Relaxed structures from a DFT study of these cases:
- a 2-atom Cu cluster on Al(111)
- a single Cu adatom on Al(111)
- a 3-atom Cu cluster on Al(111)
- a 4-atom Cu cluster on Al(111)
- a 5-atom Cu cluster on Al(111)
- a 6-atom Cu cluster on Al(111)

They can include metastable forms and reference structures, such as a clean host or a free molecule. Learned potentials proposed many of the starting structures, and made any amorphous part.

A clean slab (Al64), relaxed in r2SCAN+rVV10 with the first 32 atoms held:
64
Lattice="11.284 0 0 5.642 9.7722 0 0 0 25.4" pbc="T T F"
Al 1.411 0.814 2
Al 4.232 0.814 2
Al 7.053 0.814 2
Al 9.874 0.814 2
Al 2.821 3.257 2
Al 5.642 3.257 2
Al 8.463 3.257 2
Al 11.284 3.257 2
Al 4.232 5.701 2
Al 7.053 5.701 2
Al 9.874 5.701 2
Al 12.695 5.701 2
Al 5.642 8.143 2
Al 8.463 8.143 2
Al 11.284 8.143 2
Al 14.105 8.143 2
Al 2.821 1.629 4.303
Al 5.642 1.629 4.303
Al 8.463 1.629 4.303
Al 11.284 1.629 4.303
Al 4.232 4.072 4.303
Al 7.053 4.072 4.303
Al 9.874 4.072 4.303
Al 12.695 4.072 4.303
Al 5.642 6.515 4.303
Al 8.463 6.515 4.303
Al 11.284 6.515 4.303
Al 14.105 6.515 4.303
Al 7.053 8.958 4.303
Al 9.874 8.958 4.303
Al 12.695 8.958 4.303
Al 15.515 8.958 4.303
Al 0 0 6.588
Al 2.821 0 6.588
Al 5.642 0 6.588
Al 8.463 0 6.588
Al 1.411 2.443 6.588
Al 4.231 2.443 6.588
Al 7.053 2.443 6.588
Al 9.873 2.443 6.588
Al 2.821 4.886 6.588
Al 5.642 4.886 6.588
Al 8.463 4.886 6.588
Al 11.284 4.886 6.588
Al 4.232 7.329 6.588
Al 7.053 7.329 6.588
Al 9.874 7.329 6.588
Al 12.695 7.329 6.588
Al 1.411 0.814 8.903
Al 4.232 0.814 8.903
Al 7.053 0.814 8.903
Al 9.874 0.814 8.903
Al 2.821 3.257 8.903
Al 5.642 3.257 8.903
Al 8.463 3.257 8.903
Al 11.284 3.257 8.903
Al 4.232 5.701 8.903
Al 7.053 5.701 8.903
Al 9.874 5.701 8.903
Al 12.695 5.701 8.903
Al 5.642 8.143 8.903
Al 8.463 8.143 8.903
Al 11.284 8.143 8.903
Al 14.105 8.143 8.903

A slab (Al64Cu), relaxed in r2SCAN+rVV10 with the first 32 atoms held:
65
Lattice="11.284 0 0 5.642 9.7722 0 0 0 25.4" pbc="T T F"
Al 1.41 0.814 2
Al 4.232 0.814 2
Al 7.052 0.814 2
Al 9.874 0.814 2
Al 2.821 3.257 2
Al 5.642 3.257 2
Al 8.463 3.257 2
Al 11.284 3.257 2
Al 4.232 5.7 2
Al 7.052 5.7 2
Al 9.874 5.7 2
Al 12.694 5.7 2
Al 5.642 8.143 2
Al 8.463 8.143 2
Al 11.284 8.143 2
Al 14.105 8.143 2
Al 2.821 1.629 4.303
Al 5.642 1.629 4.303
Al 8.463 1.629 4.303
Al 11.284 1.629 4.303
Al 4.232 4.072 4.303
Al 7.052 4.072 4.303
Al 9.874 4.072 4.303
Al 12.694 4.072 4.303
Al 5.642 6.515 4.303
Al 8.463 6.515 4.303
Al 11.284 6.515 4.303
Al 14.105 6.515 4.303
Al 7.052 8.958 4.303
Al 9.874 8.958 4.303
Al 12.694 8.958 4.303
Al 15.516 8.958 4.303
Al 0.001 0.002 6.584
Al 2.824 0.002 6.585
Al 5.642 0.002 6.593
Al 8.461 0.002 6.586
Al 1.413 2.449 6.594
Al 4.233 2.443 6.592
Al 7.051 2.442 6.592
Al 9.872 2.448 6.594
Al 2.819 4.883 6.594
Al 5.643 4.884 6.586
Al 8.466 4.883 6.594
Al 11.284 4.887 6.64
Al 4.231 7.33 6.584
Al 7.054 7.329 6.584
Al 9.879 7.329 6.594
Al 12.691 7.33 6.594
Al 1.421 0.798 8.899
Al 4.234 0.816 8.911
Al 7.051 0.815 8.912
Al 9.868 0.798 8.901
Al 2.838 3.25 8.923
Al 8.447 3.248 8.922
Al 11.285 3.174 8.924
Al 5.642 3.256 8.912
Al 4.255 5.704 8.901
Al 7.035 5.704 8.901
Al 9.8 5.743 8.923
Al 12.775 5.747 8.92
Al 5.645 8.146 8.893
Al 8.453 8.161 8.899
Al 11.286 8.161 8.923
Al 14.12 8.162 8.901
Cu 11.293 4.893 10.569

A slab (Al64Cu), relaxed in r2SCAN+rVV10 with the first 32 atoms held:
65
Lattice="11.284 0 0 5.642 9.7722 0 0 0 25.4" pbc="T T F"
Al 1.41 0.814 2
Al 4.232 0.814 2
Al 7.052 0.814 2
Al 9.874 0.814 2
Al 2.821 3.257 2
Al 5.642 3.257 2
Al 8.463 3.257 2
Al 11.284 3.257 2
Al 4.232 5.7 2
Al 7.052 5.7 2
Al 9.874 5.7 2
Al 12.694 5.7 2
Al 5.642 8.143 2
Al 8.463 8.143 2
Al 11.284 8.143 2
Al 14.105 8.143 2
Al 2.821 1.629 4.303
Al 5.642 1.629 4.303
Al 8.463 1.629 4.303
Al 11.284 1.629 4.303
Al 4.232 4.072 4.303
Al 7.052 4.072 4.303
Al 9.874 4.072 4.303
Al 12.694 4.072 4.303
Al 5.642 6.515 4.303
Al 8.463 6.515 4.303
Al 11.284 6.515 4.303
Al 14.105 6.515 4.303
Al 7.052 8.958 4.303
Al 9.874 8.958 4.303
Al 12.694 8.958 4.303
Al 15.516 8.958 4.303
Al 0.002 0.002 6.587
Al 2.825 0.002 6.587
Al 1.413 2.445 6.583
Al 4.234 2.444 6.586
Al 7.055 2.448 6.583
Al 9.876 2.444 6.587
Al 2.823 4.889 6.586
Al 5.646 4.889 6.583
Al 8.463 4.888 6.583
Al 11.287 4.889 6.587
Al 4.237 7.329 6.583
Al 7.055 7.328 6.583
Al 9.872 7.329 6.582
Al 12.697 7.34 6.62
Al 11.295 9.77 6.62
Al 14.099 9.769 6.621
Al 1.415 0.818 8.897
Al 4.232 0.819 8.92
Al 9.882 0.819 8.921
Al 7.057 0.906 8.927
Al 2.824 3.26 8.895
Al 5.635 3.279 8.898
Al 8.477 3.279 8.899
Al 11.289 3.259 8.897
Al 4.247 5.684 8.898
Al 7.056 5.702 8.898
Al 9.865 5.684 8.899
Al 12.698 5.699 8.92
Al 5.668 8.145 8.899
Al 8.444 8.145 8.898
Al 11.208 8.1 8.925
Al 14.188 8.102 8.926
Cu 12.695 8.958 10.583

A clean slab (Al64), relaxed in RPBE with the first 32 atoms held:
64
Lattice="11.4993 0 0 5.7497 9.9587 0 0 0 25.8846" pbc="T T F"
Al 1.437 0.83 2.038
Al 4.312 0.83 2.038
Al 7.187 0.83 2.038
Al 10.062 0.83 2.038
Al 2.875 3.32 2.038
Al 5.75 3.32 2.038
Al 8.625 3.32 2.038
Al 11.499 3.32 2.038
Al 4.312 5.809 2.038
Al 7.187 5.809 2.038
Al 10.062 5.809 2.038
Al 12.937 5.809 2.038
Al 5.75 8.299 2.038
Al 8.624 8.299 2.038
Al 11.499 8.299 2.038
Al 14.374 8.299 2.038
Al 2.875 1.66 4.385
Al 5.75 1.66 4.385
Al 8.625 1.66 4.385
Al 11.499 1.66 4.385
Al 4.312 4.149 4.385
Al 7.187 4.149 4.385
Al 10.062 4.149 4.385
Al 12.937 4.149 4.385
Al 5.75 6.639 4.385
Al 8.624 6.639 4.385
Al 11.499 6.639 4.385
Al 14.374 6.639 4.385
Al 7.187 9.129 4.385
Al 10.062 9.129 4.385
Al 12.937 9.129 4.385
Al 15.812 9.129 4.385
Al 0 0 6.692
Al 2.875 0 6.692
Al 5.75 0 6.692
Al 8.625 0 6.692
Al 1.437 2.49 6.692
Al 4.312 2.49 6.692
Al 7.187 2.49 6.692
Al 10.062 2.49 6.692
Al 2.875 4.979 6.692
Al 5.75 4.979 6.692
Al 8.625 4.979 6.692
Al 11.499 4.979 6.692
Al 4.312 7.469 6.692
Al 7.187 7.469 6.692
Al 10.062 7.469 6.692
Al 12.937 7.469 6.692
Al 1.437 0.83 9.043
Al 4.312 0.83 9.043
Al 7.187 0.83 9.043
Al 10.062 0.83 9.043
Al 2.875 3.32 9.043
Al 5.75 3.32 9.043
Al 8.625 3.32 9.043
Al 11.499 3.32 9.043
Al 4.312 5.809 9.043
Al 7.187 5.809 9.043
Al 10.062 5.809 9.043
Al 12.937 5.809 9.043
Al 5.75 8.299 9.043
Al 8.624 8.299 9.043
Al 11.499 8.299 9.043
Al 14.374 8.299 9.043

A slab (Al64Cu), relaxed in RPBE with the first 32 atoms held:
65
Lattice="11.4993 0 0 5.7497 9.9587 0 0 0 25.8846" pbc="T T F"
Al 1.437 0.83 2.038
Al 4.313 0.83 2.038
Al 7.187 0.83 2.038
Al 10.062 0.83 2.038
Al 2.875 3.319 2.038
Al 5.75 3.319 2.038
Al 8.624 3.319 2.038
Al 11.499 3.319 2.038
Al 4.313 5.809 2.038
Al 7.187 5.809 2.038
Al 10.062 5.809 2.038
Al 12.936 5.809 2.038
Al 5.75 8.298 2.038
Al 8.625 8.298 2.038
Al 11.499 8.298 2.038
Al 14.374 8.298 2.038
Al 2.875 1.66 4.385
Al 5.75 1.66 4.385
Al 8.625 1.66 4.385
Al 11.499 1.66 4.385
Al 4.313 4.15 4.385
Al 7.187 4.15 4.385
Al 10.062 4.15 4.385
Al 12.936 4.15 4.385
Al 5.75 6.639 4.385
Al 8.625 6.639 4.385
Al 11.499 6.639 4.385
Al 14.374 6.639 4.385
Al 7.187 9.129 4.385
Al 10.062 9.129 4.385
Al 12.936 9.129 4.385
Al 15.812 9.129 4.385
Al 2.879 -0.001 6.687
Al 11.494 -0.001 6.688
Al 1.437 2.49 6.679
Al 4.315 2.486 6.688
Al 7.187 2.484 6.691
Al 10.058 2.486 6.688
Al 5.749 4.979 6.682
Al 8.624 4.979 6.682
Al 11.501 4.984 6.688
Al 14.372 4.984 6.688
Al 7.186 7.469 6.682
Al 10.066 7.472 6.691
Al 12.936 7.485 6.747
Al 15.806 7.472 6.691
Al 11.513 9.951 6.747
Al 14.36 9.951 6.747
Al 1.437 0.83 9.023
Al 2.874 3.32 9.024
Al 5.737 3.339 9.033
Al 8.636 3.339 9.033
Al 11.499 3.32 9.023
Al 4.323 5.789 9.033
Al 7.186 5.809 9.026
Al 10.05 5.789 9.033
Al 5.772 8.299 9.033
Al 8.601 8.299 9.033
Al 4.31 0.831 9.061
Al 10.063 0.831 9.061
Al 7.187 0.929 9.112
Al 12.936 5.808 9.061
Al 11.412 8.248 9.112
Al 14.46 8.249 9.112
Cu 12.935 9.128 10.817

A clean slab (Al64), relaxed in PBEsol with the first 32 atoms held:
64
Lattice="11.3542 0 0 5.6771 9.833 0 0 0 25.558" pbc="T T F"
Al 1.419 0.819 2.012
Al 4.258 0.819 2.012
Al 7.096 0.819 2.012
Al 9.935 0.819 2.012
Al 2.838 3.278 2.012
Al 5.677 3.278 2.012
Al 8.516 3.278 2.012
Al 11.354 3.278 2.012
Al 4.258 5.736 2.012
Al 7.096 5.736 2.012
Al 9.935 5.736 2.012
Al 12.774 5.736 2.012
Al 5.677 8.194 2.012
Al 8.516 8.194 2.012
Al 11.354 8.194 2.012
Al 14.193 8.194 2.012
Al 2.838 1.639 4.33
Al 5.677 1.639 4.33
Al 8.516 1.639 4.33
Al 11.354 1.639 4.33
Al 4.258 4.097 4.33
Al 7.096 4.097 4.33
Al 9.935 4.097 4.33
Al 12.774 4.097 4.33
Al 5.677 6.555 4.33
Al 8.516 6.555 4.33
Al 11.354 6.555 4.33
Al 14.193 6.555 4.33
Al 7.096 9.014 4.33
Al 9.935 9.014 4.33
Al 12.774 9.014 4.33
Al 15.612 9.014 4.33
Al 0 0 6.617
Al 2.839 0 6.617
Al 5.677 0 6.617
Al 8.516 0 6.617
Al 1.419 2.458 6.617
Al 4.258 2.458 6.617
Al 7.096 2.458 6.617
Al 9.935 2.458 6.617
Al 2.838 4.917 6.617
Al 5.677 4.917 6.617
Al 8.516 4.917 6.617
Al 11.354 4.917 6.617
Al 4.258 7.375 6.617
Al 7.096 7.375 6.617
Al 9.935 7.375 6.617
Al 12.774 7.375 6.617
Al 1.419 0.819 8.941
Al 4.258 0.819 8.941
Al 7.096 0.819 8.941
Al 9.935 0.819 8.941
Al 2.838 3.278 8.941
Al 5.677 3.278 8.941
Al 8.516 3.278 8.941
Al 11.354 3.278 8.941
Al 4.258 5.736 8.941
Al 7.096 5.736 8.941
Al 9.935 5.736 8.941
Al 12.774 5.736 8.941
Al 5.677 8.194 8.941
Al 8.516 8.194 8.941
Al 11.354 8.194 8.941
Al 14.193 8.194 8.941

A slab (Al64Cu), relaxed in PBEsol with the first 32 atoms held:
65
Lattice="11.3542 0 0 5.6771 9.833 0 0 0 25.558" pbc="T T F"
Al 1.419 0.819 2.012
Al 4.258 0.819 2.012
Al 7.096 0.819 2.012
Al 9.935 0.819 2.012
Al 2.838 3.277 2.012
Al 5.677 3.277 2.012
Al 8.516 3.277 2.012
Al 11.354 3.277 2.012
Al 4.258 5.735 2.012
Al 7.096 5.735 2.012
Al 9.935 5.735 2.012
Al 12.773 5.735 2.012
Al 5.677 8.194 2.012
Al 8.516 8.194 2.012
Al 11.354 8.194 2.012
Al 14.193 8.194 2.012
Al 2.838 1.639 4.33
Al 5.677 1.639 4.33
Al 8.516 1.639 4.33
Al 11.354 1.639 4.33
Al 4.258 4.097 4.33
Al 7.096 4.097 4.33
Al 9.935 4.097 4.33
Al 12.773 4.097 4.33
Al 5.677 6.556 4.33
Al 8.516 6.556 4.33
Al 11.354 6.556 4.33
Al 14.193 6.556 4.33
Al 7.096 9.014 4.33
Al 9.935 9.014 4.33
Al 12.773 9.014 4.33
Al 15.613 9.014 4.33
Al 2.842 0 6.615
Al 11.351 0 6.616
Al 1.419 2.458 6.609
Al 4.259 2.455 6.616
Al 7.096 2.458 6.614
Al 9.933 2.456 6.616
Al 5.677 4.917 6.61
Al 8.515 4.917 6.61
Al 11.356 4.92 6.616
Al 14.191 4.919 6.616
Al 4.258 7.375 6.614
Al 7.096 7.375 6.61
Al 9.934 7.375 6.613
Al 12.773 7.387 6.661
Al 11.364 9.827 6.661
Al 14.183 9.827 6.661
Al 1.419 0.82 8.929
Al 2.838 3.278 8.929
Al 5.666 3.298 8.935
Al 8.527 3.298 8.935
Al 11.355 3.278 8.929
Al 4.269 5.716 8.935
Al 7.096 5.736 8.93
Al 9.923 5.716 8.935
Al 5.7 8.194 8.935
Al 8.492 8.194 8.935
Al 4.259 0.819 8.966
Al 9.934 0.819 8.966
Al 7.097 0.921 8.984
Al 12.773 5.738 8.966
Al 11.265 8.143 8.983
Al 14.281 8.144 8.984
Cu 12.772 9.012 10.61

A slab (Al64Cu2), relaxed in r2SCAN+rVV10 with the first 32 atoms held:
66
Lattice="11.284 0 0 5.642 9.7722 0 0 0 25.4" pbc="T T F"
Al 1.41 0.814 2
Al 4.232 0.814 2
Al 7.052 0.814 2
Al 9.874 0.814 2
Al 2.821 3.257 2
Al 5.642 3.257 2
Al 8.463 3.257 2
Al 11.284 3.257 2
Al 4.232 5.7 2
Al 7.052 5.7 2
Al 9.874 5.7 2
Al 12.694 5.7 2
Al 5.642 8.143 2
Al 8.463 8.143 2
Al 11.284 8.143 2
Al 14.105 8.143 2
Al 2.821 1.629 4.303
Al 5.642 1.629 4.303
Al 8.463 1.629 4.303
Al 11.284 1.629 4.303
Al 4.232 4.072 4.303
Al 7.052 4.072 4.303
Al 9.874 4.072 4.303
Al 12.694 4.072 4.303
Al 5.642 6.515 4.303
Al 8.463 6.515 4.303
Al 11.284 6.515 4.303
Al 14.105 6.515 4.303
Al 7.052 8.958 4.303
Al 9.874 8.958 4.303
Al 12.694 8.958 4.303
Al 15.516 8.958 4.303
Al 5.71 9.754 6.538
Al 2.81 0.018 6.611
Al 1.418 2.45 6.621
Al 7.075 2.446 6.635
Al 4.236 2.456 6.583
Al 9.872 2.454 6.62
Al 2.835 4.911 6.582
Al 5.657 4.89 6.595
Al 8.48 4.855 6.618
Al 11.291 4.918 6.578
Al 7.077 7.308 6.588
Al 9.864 7.336 6.591
Al 12.698 7.348 6.615
Al 15.511 7.351 6.612
Al 11.245 9.765 6.578
Al 14.059 9.754 6.563
Al 9.957 0.625 8.644
Al 4.126 0.847 8.914
Al 6.832 0.807 8.875
Al 2.864 3.325 8.891
Al 5.65 3.28 8.915
Al 11.397 3.433 8.883
Al 7.104 5.622 8.922
Al 4.248 5.74 8.905
Al 9.859 5.711 8.909
Al 12.73 5.797 8.911
Al 5.703 8.069 8.895
Al 11.199 8.136 8.903
Al 8.43 8.155 8.917
Al 1.37 0.885 9.081
Al 14.054 8.211 9.072
Al 8.578 3.069 9.206
Cu 8.534 0.684 10.499
Cu 10.624 1.895 10.493

A slab (Al64Cu2), relaxed in r2SCAN+rVV10 with the first 32 atoms held:
66
Lattice="11.284 0 0 5.642 9.7722 0 0 0 25.4" pbc="T T F"
Al 1.41 0.814 2
Al 4.232 0.814 2
Al 7.052 0.814 2
Al 9.874 0.814 2
Al 2.821 3.257 2
Al 5.642 3.257 2
Al 8.463 3.257 2
Al 11.284 3.257 2
Al 4.232 5.7 2
Al 7.052 5.7 2
Al 9.874 5.7 2
Al 12.694 5.7 2
Al 5.642 8.143 2
Al 8.463 8.143 2
Al 11.284 8.143 2
Al 14.105 8.143 2
Al 2.821 1.629 4.303
Al 5.642 1.629 4.303
Al 8.463 1.629 4.303
Al 11.284 1.629 4.303
Al 4.232 4.072 4.303
Al 7.052 4.072 4.303
Al 9.874 4.072 4.303
Al 12.694 4.072 4.303
Al 5.642 6.515 4.303
Al 8.463 6.515 4.303
Al 11.284 6.515 4.303
Al 14.105 6.515 4.303
Al 7.052 8.958 4.303
Al 9.874 8.958 4.303
Al 12.694 8.958 4.303
Al 15.516 8.958 4.303
Al 0.001 0 6.578
Al 2.825 0.009 6.576
Al 5.644 0.01 6.576
Al 8.468 0 6.578
Al 1.421 2.443 6.578
Al 7.048 2.442 6.579
Al 9.876 2.436 6.574
Al 4.234 2.46 6.585
Al 2.827 4.892 6.601
Al 5.64 4.891 6.601
Al 8.441 4.879 6.577
Al 11.311 4.88 6.578
Al 4.234 7.332 6.581
Al 7.059 7.324 6.619
Al 9.876 7.326 6.615
Al 12.694 7.324 6.619
Al 9.877 5.554 8.793
Al 1.411 0.83 8.884
Al 7.062 0.831 8.885
Al 9.879 0.811 8.888
Al 4.236 0.864 8.885
Al 8.448 3.217 8.889
Al 11.308 3.216 8.887
Al 2.832 3.264 8.903
Al 5.639 3.263 8.904
Al 4.235 5.721 8.913
Al 5.641 8.159 8.905
Al 8.462 8.226 8.916
Al 11.299 8.229 8.915
Al 14.117 8.161 8.906
Al 7.006 5.689 8.979
Al 12.749 5.691 8.98
Cu 8.665 6.524 10.598
Cu 11.085 6.53 10.596

A slab (Al64Cu2), relaxed in RPBE with the first 32 atoms held:
66
Lattice="11.4993 0 0 5.7497 9.9587 0 0 0 25.8846" pbc="T T F"
Al 1.437 0.83 2.038
Al 4.313 0.83 2.038
Al 7.187 0.83 2.038
Al 10.062 0.83 2.038
Al 2.875 3.319 2.038
Al 5.75 3.319 2.038
Al 8.624 3.319 2.038
Al 11.499 3.319 2.038
Al 4.313 5.809 2.038
Al 7.187 5.809 2.038
Al 10.062 5.809 2.038
Al 12.936 5.809 2.038
Al 5.75 8.298 2.038
Al 8.625 8.298 2.038
Al 11.499 8.298 2.038
Al 14.374 8.298 2.038
Al 2.875 1.66 4.385
Al 5.75 1.66 4.385
Al 8.625 1.66 4.385
Al 11.499 1.66 4.385
Al 4.313 4.15 4.385
Al 7.187 4.15 4.385
Al 10.062 4.15 4.385
Al 12.936 4.15 4.385
Al 5.75 6.639 4.385
Al 8.625 6.639 4.385
Al 11.499 6.639 4.385
Al 14.374 6.639 4.385
Al 7.187 9.129 4.385
Al 10.062 9.129 4.385
Al 12.936 9.129 4.385
Al 15.812 9.129 4.385
Al 1.442 2.489 6.679
Al 4.312 2.503 6.684
Al 7.182 2.489 6.678
Al 10.062 2.487 6.677
Al 5.753 4.99 6.707
Al 8.604 4.98 6.703
Al 11.519 4.98 6.703
Al 14.37 4.99 6.707
Al 4.312 7.47 6.681
Al 7.199 7.458 6.741
Al 12.924 7.458 6.741
Al 5.751 9.953 6.676
Al 8.627 9.957 6.683
Al 11.496 9.957 6.683
Al 14.373 9.953 6.676
Al 10.062 7.46 6.753
Al 1.433 0.841 9.014
Al 7.192 0.842 9.014
Al 10.062 0.824 9.011
Al 4.312 0.877 9.021
Al 2.878 3.324 9.035
Al 5.744 3.323 9.035
Al 8.603 3.275 9.028
Al 11.519 3.275 9.028
Al 10.061 5.648 8.99
Al 4.311 5.829 9.048
Al 5.747 8.309 9.04
Al 14.378 8.31 9.04
Al 8.619 8.385 9.096
Al 11.506 8.387 9.094
Al 7.131 5.793 9.164
Al 12.989 5.795 9.165
Cu 8.806 6.653 10.837
Cu 11.312 6.657 10.837

A slab (Al64Cu2), relaxed in PBEsol with the first 32 atoms held:
66
Lattice="11.3542 0 0 5.6771 9.833 0 0 0 25.558" pbc="T T F"
Al 1.419 0.819 2.012
Al 4.258 0.819 2.012
Al 7.096 0.819 2.012
Al 9.935 0.819 2.012
Al 2.838 3.277 2.012
Al 5.677 3.277 2.012
Al 8.516 3.277 2.012
Al 11.354 3.277 2.012
Al 4.258 5.735 2.012
Al 7.096 5.735 2.012
Al 9.935 5.735 2.012
Al 12.773 5.735 2.012
Al 5.677 8.194 2.012
Al 8.516 8.194 2.012
Al 11.354 8.194 2.012
Al 14.193 8.194 2.012
Al 2.838 1.639 4.33
Al 5.677 1.639 4.33
Al 8.516 1.639 4.33
Al 11.354 1.639 4.33
Al 4.258 4.097 4.33
Al 7.096 4.097 4.33
Al 9.935 4.097 4.33
Al 12.773 4.097 4.33
Al 5.677 6.556 4.33
Al 8.516 6.556 4.33
Al 11.354 6.556 4.33
Al 14.193 6.556 4.33
Al 7.096 9.014 4.33
Al 9.935 9.014 4.33
Al 12.773 9.014 4.33
Al 15.613 9.014 4.33
Al 2.841 0.002 6.607
Al 5.674 0.003 6.607
Al 1.425 2.456 6.606
Al 4.257 2.473 6.61
Al 7.09 2.456 6.606
Al 9.934 2.454 6.605
Al 5.677 4.926 6.634
Al 8.489 4.912 6.616
Al 11.38 4.912 6.616
Al 14.191 4.926 6.633
Al 15.612 7.377 6.61
Al 5.677 9.828 6.604
Al 14.192 9.828 6.604
Al 7.105 7.364 6.663
Al 9.934 7.369 6.661
Al 12.764 7.365 6.663
Al 9.933 5.565 8.842
Al 1.414 0.833 8.918
Al 7.101 0.834 8.918
Al 9.934 0.814 8.915
Al 4.257 0.87 8.921
Al 8.492 3.233 8.934
Al 11.376 3.233 8.933
Al 2.842 3.283 8.937
Al 5.671 3.282 8.937
Al 5.675 8.205 8.947
Al 14.195 8.206 8.947
Al 4.256 5.756 8.951
Al 8.512 8.286 8.984
Al 11.359 8.287 8.982
Al 7.04 5.72 9.057
Al 12.826 5.721 9.059
Cu 8.722 6.56 10.637
Cu 11.141 6.564 10.636

A slab (Al64Cu3), relaxed in r2SCAN+rVV10 with the first 32 atoms held:
67
Lattice="11.284 0 0 5.642 9.7722 0 0 0 25.4" pbc="T T F"
Al 1.41 0.814 2
Al 4.232 0.814 2
Al 7.052 0.814 2
Al 9.874 0.814 2
Al 2.821 3.257 2
Al 5.642 3.257 2
Al 8.463 3.257 2
Al 11.284 3.257 2
Al 4.232 5.7 2
Al 7.052 5.7 2
Al 9.874 5.7 2
Al 12.694 5.7 2
Al 5.642 8.143 2
Al 8.463 8.143 2
Al 11.284 8.143 2
Al 14.105 8.143 2
Al 2.821 1.629 4.303
Al 5.642 1.629 4.303
Al 8.463 1.629 4.303
Al 11.284 1.629 4.303
Al 4.232 4.072 4.303
Al 7.052 4.072 4.303
Al 9.874 4.072 4.303
Al 12.694 4.072 4.303
Al 5.642 6.515 4.303
Al 8.463 6.515 4.303
Al 11.284 6.515 4.303
Al 14.105 6.515 4.303
Al 7.052 8.958 4.303
Al 9.874 8.958 4.303
Al 12.694 8.958 4.303
Al 15.516 8.958 4.303
Al 5.649 0.004 6.574
Al 8.464 0.01 6.609
Al 11.279 0.004 6.575
Al 4.257 2.438 6.585
Al 7.061 2.44 6.609
Al 9.866 2.439 6.609
Al 12.67 2.438 6.585
Al 2.823 4.887 6.604
Al 5.66 4.869 6.587
Al 8.464 4.88 6.575
Al 11.266 4.868 6.585
Al 7.059 7.333 6.565
Al 9.869 7.333 6.565
Al 12.703 7.354 6.585
Al 15.51 7.354 6.587
Al 8.463 9.767 6.565
Al 2.821 3.12 8.818
Al 4.357 5.773 8.821
Al 12.576 5.769 8.818
Al 1.404 0.78 8.881
Al 4.242 0.781 8.88
Al 7.052 0.814 8.913
Al 9.876 0.815 8.918
Al 8.464 3.259 8.918
Al 7.091 5.713 8.883
Al 9.841 5.712 8.881
Al 8.467 8.146 8.877
Al 5.672 8.171 8.883
Al 11.26 8.17 8.88
Al 5.694 3.231 9.004
Al 11.236 3.23 9.005
Al 14.108 8.201 9.004
Cu 4.042 4.182 10.605
Cu 12.884 4.181 10.606
Cu 14.105 6.297 10.605

A slab (Al64Cu3), relaxed in r2SCAN+rVV10 with the first 32 atoms held:
67
Lattice="11.284 0 0 5.642 9.7722 0 0 0 25.4" pbc="T T F"
Al 1.41 0.814 2
Al 4.232 0.814 2
Al 7.052 0.814 2
Al 9.874 0.814 2
Al 2.821 3.257 2
Al 5.642 3.257 2
Al 8.463 3.257 2
Al 11.284 3.257 2
Al 4.232 5.7 2
Al 7.052 5.7 2
Al 9.874 5.7 2
Al 12.694 5.7 2
Al 5.642 8.143 2
Al 8.463 8.143 2
Al 11.284 8.143 2
Al 14.105 8.143 2
Al 2.821 1.629 4.303
Al 5.642 1.629 4.303
Al 8.463 1.629 4.303
Al 11.284 1.629 4.303
Al 4.232 4.072 4.303
Al 7.052 4.072 4.303
Al 9.874 4.072 4.303
Al 12.694 4.072 4.303
Al 5.642 6.515 4.303
Al 8.463 6.515 4.303
Al 11.284 6.515 4.303
Al 14.105 6.515 4.303
Al 7.052 8.958 4.303
Al 9.874 8.958 4.303
Al 12.694 8.958 4.303
Al 15.516 8.958 4.303
Al 2.831 0.006 6.63
Al 5.629 0.018 6.618
Al 8.463 0 6.589
Al 4.283 2.404 6.557
Al 7.094 2.427 6.575
Al 9.895 2.446 6.618
Al 12.634 2.418 6.556
Al 5.632 4.892 6.631
Al 8.476 4.886 6.582
Al 11.284 4.874 6.631
Al 14.115 4.95 6.556
Al 4.223 7.309 6.618
Al 7.046 7.318 6.582
Al 9.867 7.34 6.582
Al 12.688 7.374 6.575
Al 16.891 9.744 6.575
Al 2.819 3.258 8.551
Al 1.294 0.62 8.852
Al 7.083 0.811 8.905
Al 9.855 0.79 8.906
Al 5.87 3.255 8.853
Al 8.603 3.263 8.919
Al 7.079 5.699 8.9
Al 9.863 5.725 8.9
Al 12.585 5.898 8.852
Al 5.576 8.02 8.918
Al 8.448 8.123 8.9
Al 14.093 8.171 8.905
Al 11.211 8.262 8.918
Al 4.172 0.922 9.22
Al 11.406 3.256 9.223
Al 4.17 5.595 9.222
Cu 2.118 2.057 10.519
Cu 4.212 3.249 10.517
Cu 13.417 4.467 10.519

A slab (Al64Cu3), relaxed in r2SCAN+rVV10 with the first 32 atoms held:
67
Lattice="11.284 0 0 5.642 9.7722 0 0 0 25.4" pbc="T T F"
Al 1.41 0.814 2
Al 4.232 0.814 2
Al 7.052 0.814 2
Al 9.874 0.814 2
Al 2.821 3.257 2
Al 5.642 3.257 2
Al 8.463 3.257 2
Al 11.284 3.257 2
Al 4.232 5.7 2
Al 7.052 5.7 2
Al 9.874 5.7 2
Al 12.694 5.7 2
Al 5.642 8.143 2
Al 8.463 8.143 2
Al 11.284 8.143 2
Al 14.105 8.143 2
Al 2.821 1.629 4.303
Al 5.642 1.629 4.303
Al 8.463 1.629 4.303
Al 11.284 1.629 4.303
Al 4.232 4.072 4.303
Al 7.052 4.072 4.303
Al 9.874 4.072 4.303
Al 12.694 4.072 4.303
Al 5.642 6.515 4.303
Al 8.463 6.515 4.303
Al 11.284 6.515 4.303
Al 14.105 6.515 4.303
Al 7.052 8.958 4.303
Al 9.874 8.958 4.303
Al 12.694 8.958 4.303
Al 15.516 8.958 4.303
Al 2.814 0.024 6.59
Al 5.646 0.003 6.567
Al 8.458 0.003 6.566
Al 11.291 0.024 6.59
Al 4.226 2.446 6.575
Al 7.052 2.438 6.566
Al 9.879 2.446 6.575
Al 12.695 2.451 6.612
Al 5.618 4.881 6.591
Al 8.487 4.881 6.59
Al 11.29 4.883 6.612
Al 14.099 4.883 6.611
Al 7.053 7.33 6.61
Al 9.891 7.311 6.591
Al 12.695 7.323 6.575
Al 15.499 7.311 6.591
Al 7.054 5.562 8.83
Al 5.523 8.214 8.829
Al 8.582 8.213 8.829
Al 4.257 0.84 8.885
Al 7.052 0.814 8.876
Al 9.848 0.84 8.883
Al 5.633 3.223 8.885
Al 8.472 3.222 8.883
Al 2.824 3.257 8.916
Al 11.283 3.257 8.917
Al 12.696 5.703 8.916
Al 11.318 8.153 8.885
Al 14.071 8.153 8.884
Al 1.41 0.87 9.012
Al 4.184 5.673 9.012
Al 9.921 5.673 9.013
Cu 5.832 6.625 10.616
Cu 8.275 6.625 10.617
Cu 7.054 8.741 10.617
